Relaxed structures: R-3c Ga2O3(0001) on F-43m AlSb(111)A

3 cells of Ga2O3(0001) on 4 of AlSb(111)A, with [1-100] along [10-1]; the film is strained by +1.0% and +1.0% in the plane and −0.6% along its normal. The learned potential PET-MAD placed the film on the substrate, for up to three pairs of terminations. DFT then relaxed up to 6 Å on each side of the interface, with the rest of the substrate held and the rest of the film rigid, and the same atoms of each slab alone.

The interface (28 Al, 48 Ga, 72 O and 28 Sb atoms), relaxed in r2SCAN+rVV10:
176
Lattice="8.7189 0 0 -4.3594 7.5508 0 0 0 56" pbc="T T F"
Al 0.002 5.039 7.522
Sb 4.36 2.517 8.258
Sb 0.002 2.628 8.633
Sb -2.088 6.24 8.635
Sb 2.092 6.245 8.632
Al 0.003 0.008 9.19
Al 4.361 0.185 9.513
Al 2.34 3.688 9.508
Al 6.38 3.685 9.508
Sb 0.001 0 11.965
Sb 4.36 0.008 12.162
Sb 2.188 3.77 12.158
Sb 6.532 3.77 12.158
Al 2.18 1.258 12.985
Al 6.539 1.258 12.985
Al 0 5.034 12.985
Al 4.359 5.034 12.985
Sb 2.18 1.258 15.654
Sb 6.539 1.258 15.654
Sb 0 5.034 15.654
Sb 4.359 5.034 15.654
Al 0 2.517 16.544
Al 4.359 2.517 16.544
Al -2.18 6.292 16.544
Al 2.18 6.292 16.544
Sb 0 2.517 19.214
Sb 4.359 2.517 19.214
Sb -2.18 6.292 19.214
Sb 2.18 6.292 19.214
Al 0 0 20.103
Al 4.359 0 20.103
Al -2.18 3.775 20.103
Al 2.18 3.775 20.103
Sb 0 0 22.773
Sb 4.359 0 22.773
Sb -2.18 3.775 22.773
Sb 2.18 3.775 22.773
Al 2.18 1.258 23.663
Al 6.539 1.258 23.663
Al 0 5.034 23.663
Al 4.359 5.034 23.663
Sb 6.49 1.288 26.325
Sb 0.006 5.032 26.344
Sb 4.432 5.154 26.308
Sb 2.208 1.277 26.351
Al -0.017 2.494 27.184
Al 4.348 2.66 27.171
Al 2.193 6.31 27.177
Al -2.104 6.336 27.353
Sb 2.772 6.662 29.727
Sb 3.744 2.631 29.777
Sb -0.091 2.652 29.89
Sb -2.089 6.157 30.004
Ga 0.352 7.213 30.438
Al 1.73 4.487 30.738
Al 2.718 0.885 31.624
Al -1.551 3.712 31.744
Ga -0.166 0.973 31.978
Ga 4.227 3.523 32.136
O 4.289 0.282 32.304
O 1.625 4.879 32.473
O 5.852 2.727 32.681
O 7.173 0.07 32.785
O 1.461 0.236 32.79
O 2.759 2.373 32.817
O 4.248 5.221 32.823
O -0.316 2.735 32.88
O -1.593 4.958 32.974
Ga 5.657 0.93 33.476
Ga 1.273 3.486 33.649
Ga -2.975 6.018 33.627
Ga 2.801 5.984 33.858
Ga 2.706 1.055 34.373
Ga -1.588 3.531 34.357
O 1.314 6.965 34.814
O 4.36 1.762 34.936
O 2.626 4.277 34.937
O 6.962 1.763 35.037
O 1.253 1.992 35.05
O -1.684 6.834 34.982
O 4.372 6.769 34.976
O 0.02 4.281 35.063
O 5.675 4.486 35.112
Ga -0.193 0.931 35.79
Ga 4.173 3.55 35.805
Ga -0.086 6.069 35.756
Ga 5.67 1.036 36.382
Ga -3.071 6.022 36.436
Ga 1.273 3.535 36.453
O 4.223 0.038 37.17
O 1.173 0.234 37.214
O 7.233 0.231 37.195
O -0.166 2.526 37.236
O 2.874 2.755 37.188
O 5.51 2.758 37.227
O 4.186 5.046 37.233
O -1.464 5.292 37.22
O 1.176 5.299 37.213
Ga 2.75 1.011 38.021
Ga -1.609 3.528 38.021
Ga 2.75 6.045 38.021
Ga -0.155 1.011 38.618
Ga 4.204 3.527 38.618
Ga -0.155 6.045 38.618
O 1.428 1.774 39.432
O 4.072 1.775 39.432
O 7.11 2 39.431
O -0.287 4.292 39.432
O 5.788 4.291 39.432
O 2.751 4.517 39.431
O 1.428 6.808 39.432
O 4.072 6.809 39.432
O -1.609 7.034 39.431
Ga 5.656 1.011 40.244
Ga 1.296 3.528 40.244
Ga -3.063 6.045 40.244
Ga 2.75 1.011 40.844
Ga -1.609 3.528 40.844
Ga 2.75 6.045 40.844
O 1.296 0.023 41.655
O 4.333 0.247 41.655
O 6.98 0.247 41.656
O 5.656 2.54 41.655
O -0.026 2.764 41.655
O 2.62 2.764 41.656
O 1.296 5.057 41.655
O -1.739 5.281 41.656
O 4.333 5.28 41.655
Ga -0.156 1.011 42.468
Ga 4.203 3.528 42.468
Ga -0.156 6.045 42.468
Ga 5.657 1.011 43.065
Ga 1.298 3.527 43.065
Ga -3.062 6.045 43.065
O 1.166 1.775 43.879
O 7.241 1.774 43.879
O 4.204 2 43.878
O 2.881 4.291 43.879
O 5.525 4.292 43.879
O -0.156 4.517 43.878
O -1.478 6.808 43.879
O 1.166 6.809 43.879
O 4.204 7.034 43.878
Ga 2.75 1.011 44.697
Ga -1.61 3.529 44.697
Ga 2.75 6.045 44.697
Ga -0.157 1.011 45.267
Ga 4.202 3.528 45.267
Ga -0.157 6.045 45.267
O 7.105 0.048 46.114
O 1.406 0.23 46.115
O 4.098 0.236 46.117
O 2.745 2.564 46.114
O 5.765 2.747 46.115
O -0.262 2.753 46.117
O -1.614 5.081 46.114
O 1.406 5.264 46.115
O 4.098 5.27 46.117
Ga 5.656 1.01 47.106
Ga 1.297 3.527 47.106
Ga -3.063 6.044 47.106
Ga 2.75 1.009 47.467
Ga -1.61 3.526 47.467
Ga 2.75 6.043 47.467
O 4.264 1.752 48.334
O 6.995 1.843 48.335
O 1.352 1.951 48.335
O -0.095 4.269 48.334
O 2.636 4.36 48.335
O 5.711 4.468 48.335
O 4.264 6.786 48.334
O -1.723 6.877 48.335
O 1.352 6.985 48.335
Ga -0.155 1.011 48.448
Ga 4.205 3.528 48.448
Ga -0.155 6.045 48.448

The strained slab of R-3c Ga2O3(0001) alone (48 Ga and 72 O atoms), relaxed in r2SCAN+rVV10:
120
Lattice="8.7189 0 0 -4.3594 7.5508 0 0 0 30.24" pbc="T T F"
O 7.091 0.174 7.336
O 1.449 0.281 7.336
O 4.178 0.375 7.336
Ga -0.12 1.116 7.267
O 2.732 2.691 7.336
O 5.808 2.798 7.336
O -0.182 2.892 7.336
Ga 4.239 3.633 7.267
O -1.627 5.208 7.336
O 1.449 5.315 7.336
O 4.177 5.409 7.335
Ga -0.12 6.15 7.267
Ga 5.693 1.116 8.198
Ga 1.333 3.633 8.198
Ga -3.027 6.149 8.198
Ga 2.786 1.116 8.56
Ga -1.573 3.632 8.559
Ga 2.786 6.149 8.56
O 4.343 1.894 9.549
O 1.333 2.075 9.549
O -0.016 4.41 9.55
O 5.693 4.592 9.549
O -1.678 6.929 9.55
O 4.344 6.928 9.549
O 1.333 7.109 9.549
O 7.041 1.896 9.55
O 2.681 4.412 9.55
Ga -0.121 1.115 10.411
Ga 4.239 3.633 10.411
Ga -0.121 6.149 10.411
Ga 5.692 1.115 10.963
Ga 1.333 3.632 10.964
Ga -3.027 6.149 10.963
O 4.246 0.129 11.789
O 1.201 0.344 11.789
O 7.269 0.357 11.789
O -0.113 2.646 11.789
O 2.911 2.873 11.788
O 5.561 2.861 11.789
O 4.246 5.163 11.789
O -1.449 5.39 11.788
O 1.201 5.378 11.789
Ga 2.786 1.116 12.595
Ga -1.574 3.632 12.595
Ga 2.786 6.149 12.595
Ga -0.12 1.115 13.193
Ga 4.24 3.632 13.193
Ga -0.12 6.149 13.193
O 1.464 1.879 14.006
O 4.108 1.88 14.006
O 7.146 2.105 14.006
O -0.252 4.396 14.006
O 5.823 4.396 14.006
O 2.786 4.622 14.006
O 1.464 6.913 14.006
O 4.108 6.913 14.006
O -1.573 7.139 14.006
Ga 5.691 1.116 14.818
Ga 1.332 3.633 14.818
Ga -3.027 6.15 14.818
Ga 2.786 1.115 15.418
Ga -1.574 3.632 15.418
Ga 2.786 6.149 15.418
O 1.332 0.128 16.229
O 4.369 0.351 16.229
O 7.015 0.352 16.23
O 5.691 2.645 16.229
O 0.01 2.868 16.229
O 2.656 2.869 16.23
O 1.332 5.162 16.229
O -1.703 5.386 16.23
O 4.369 5.385 16.229
Ga -0.121 1.116 17.042
Ga 4.239 3.632 17.042
Ga -0.121 6.149 17.042
Ga 5.693 1.115 17.64
Ga 1.333 3.632 17.64
Ga -3.026 6.149 17.64
O 1.201 1.88 18.453
O 7.276 1.879 18.453
O 4.239 2.105 18.453
O 2.917 4.396 18.453
O 5.561 4.396 18.453
O -0.12 4.622 18.453
O -1.443 6.913 18.453
O 1.201 6.913 18.453
O 4.239 7.139 18.453
Ga 2.785 1.116 19.271
Ga -1.574 3.633 19.271
Ga 2.785 6.15 19.271
Ga -0.122 1.115 19.841
Ga 4.238 3.632 19.841
Ga -0.122 6.149 19.841
O 7.14 0.152 20.688
O 1.441 0.335 20.689
O 4.133 0.341 20.691
O 2.781 2.669 20.688
O -0.226 2.857 20.691
O 5.801 2.852 20.689
O -1.579 5.186 20.688
O 1.441 5.369 20.689
O 4.133 5.374 20.691
Ga 5.692 1.114 21.68
Ga 1.332 3.631 21.68
Ga -3.027 6.148 21.68
Ga 2.785 1.114 22.041
Ga -1.574 3.631 22.041
Ga 2.785 6.148 22.041
O 4.3 1.857 22.908
O 7.031 1.947 22.909
O 1.387 2.056 22.91
O -0.06 4.374 22.908
O 2.672 4.464 22.909
O 5.747 4.572 22.91
O 4.3 6.891 22.908
O -1.688 6.981 22.909
O 1.387 7.09 22.91
Ga -0.119 1.116 23.022
Ga 4.24 3.633 23.022
Ga -0.119 6.15 23.022

The interface (28 Al, 48 Ga, 72 O and 28 Sb atoms), relaxed in r2SCAN+rVV10:
176
Lattice="8.7189 0 0 -4.3594 7.5508 0 0 0 56" pbc="T T F"
Sb 4.359 2.458 7.17
Sb -2.126 6.327 7.175
Sb 2.126 6.329 7.178
Al 4.357 0.007 8.338
Al 2.756 4.11 8.41
Al 5.966 4.109 8.412
Al 4.362 6.901 8.411
Sb 0.003 0.021 11
Sb 4.361 0.006 11.018
Sb -2.167 3.775 11.001
Sb 2.175 3.778 11.001
Al 2.193 1.262 11.888
Al 6.529 1.259 11.887
Al 4.364 5.043 11.898
Al 0.002 5.053 11.887
Sb 2.18 1.258 14.567
Sb 6.539 1.258 14.567
Sb 0 5.034 14.567
Sb 4.359 5.034 14.567
Al 0 2.517 15.457
Al 4.359 2.517 15.457
Al -2.18 6.292 15.457
Al 2.18 6.292 15.457
Sb 0 2.517 18.126
Sb 4.359 2.517 18.126
Sb -2.18 6.292 18.126
Sb 2.18 6.292 18.126
Al 0 0 19.016
Al 4.359 0 19.016
Al -2.18 3.775 19.016
Al 2.18 3.775 19.016
Sb 0 0 21.686
Sb 4.359 0 21.686
Sb -2.18 3.775 21.686
Sb 2.18 3.775 21.686
Al 2.18 1.258 22.576
Al 6.539 1.258 22.576
Al 0 5.034 22.576
Al 4.359 5.034 22.576
Sb 2.18 1.258 25.245
Sb 6.539 1.258 25.245
Sb 0 5.034 25.245
Sb 4.359 5.034 25.245
Al -0.003 2.488 26.139
Al 4.385 2.531 26.141
Al -2.18 6.293 26.124
Al 2.154 6.308 26.144
Sb 0.02 2.233 28.809
Sb 4.59 2.685 28.813
Sb -2.184 6.305 28.772
Sb 1.907 6.391 28.814
Al 2.173 3.76 29.123
Al 4.087 0.27 29.841
Al -1.816 3.887 29.832
Al 4.252 7.183 29.832
Sb 2.17 3.771 31.9
Ga 3.696 0.851 32.266
Ga -1.125 3.914 32.263
Ga 3.941 6.559 32.261
O 2.275 5.466 32.849
O 3.588 2.838 32.852
O 0.652 3.014 32.85
O 2.135 0.357 33.187
O 5.185 0.372 33.234
O 7.968 0.533 33.235
O 6.437 2.861 33.232
O -0.768 5.512 33.185
O 5.146 5.451 33.184
Ga 0.745 1.361 33.952
Ga 4.975 3.745 33.951
Ga 0.796 6.213 33.951
Ga 6.531 1.255 34.281
Ga -2.188 6.288 34.314
O -0.577 2.034 35.365
O 2.085 2 35.373
O 5.051 2.26 35.362
O -2.358 4.582 35.416
O 3.751 4.582 35.371
O 0.682 4.733 35.371
O -0.623 6.994 35.413
O 2.042 7.019 35.364
O -3.58 7.29 35.414
Ga 2.173 3.772 35.681
Ga 3.69 1.174 36.124
Ga -0.835 3.756 36.124
Ga 3.663 6.384 36.123
Ga 0.724 1.192 36.774
Ga 5.13 3.804 36.774
Ga 0.663 6.316 36.773
O 3.592 2.853 37.517
O 0.669 2.999 37.519
O 2.256 5.459 37.516
O 7.969 0.253 37.619
O 2.326 0.508 37.634
O 4.947 0.51 37.62
O 6.681 2.999 37.619
O -0.731 5.271 37.634
O 4.924 5.535 37.635
Ga 6.533 1.254 38.42
Ga 2.173 3.771 38.42
Ga -2.186 6.288 38.42
Ga 3.627 1.254 39.017
Ga -0.732 3.771 39.017
Ga 3.627 6.288 39.017
O -0.864 2.018 39.831
O 5.211 2.018 39.83
O 2.174 2.243 39.83
O 0.851 4.535 39.83
O 3.495 4.535 39.831
O -2.186 4.76 39.83
O -3.508 7.051 39.83
O -0.864 7.052 39.831
O 2.174 7.277 39.83
Ga 0.72 1.254 40.643
Ga 5.079 3.771 40.643
Ga 0.719 6.288 40.643
Ga 6.533 1.254 41.242
Ga 2.173 3.771 41.242
Ga -2.186 6.288 41.242
O 5.079 0.266 42.053
O 2.044 0.49 42.054
O 8.116 0.49 42.053
O 0.719 2.783 42.053
O 3.756 3.007 42.053
O 6.403 3.007 42.054
O 5.079 5.3 42.053
O -0.603 5.524 42.053
O 2.044 5.524 42.054
Ga 3.626 1.254 42.867
Ga -0.733 3.771 42.867
Ga 3.626 6.288 42.867
Ga 0.721 1.254 43.464
Ga 5.08 3.771 43.464
Ga 0.721 6.288 43.464
O 2.304 2.018 44.277
O 4.948 2.018 44.278
O -0.733 2.243 44.277
O -2.055 4.535 44.277
O 0.589 4.535 44.278
O 3.627 4.76 44.277
O -3.771 7.052 44.278
O 2.304 7.051 44.277
O -0.733 7.277 44.277
Ga 6.532 1.255 45.096
Ga 2.173 3.772 45.096
Ga -2.187 6.288 45.096
Ga 3.625 1.254 45.665
Ga -0.734 3.771 45.665
Ga 3.625 6.288 45.665
O 2.168 0.291 46.512
O 5.188 0.473 46.513
O 7.88 0.479 46.516
O 6.528 2.808 46.512
O 0.829 2.99 46.513
O 3.521 2.996 46.516
O 2.168 5.324 46.512
O -0.838 5.513 46.516
O 5.188 5.507 46.513
Ga 0.72 1.253 47.504
Ga 5.079 3.77 47.504
Ga 0.72 6.287 47.504
Ga 6.532 1.252 47.865
Ga 2.173 3.769 47.865
Ga -2.187 6.286 47.865
O -0.672 1.995 48.732
O 2.059 2.086 48.733
O 5.134 2.194 48.734
O 3.687 4.512 48.732
O -2.3 4.603 48.733
O 0.775 4.711 48.734
O -0.672 7.029 48.732
O 2.059 7.12 48.733
O -3.585 7.228 48.734
Ga 3.628 1.254 48.847
Ga -0.731 3.771 48.847
Ga 3.628 6.288 48.847
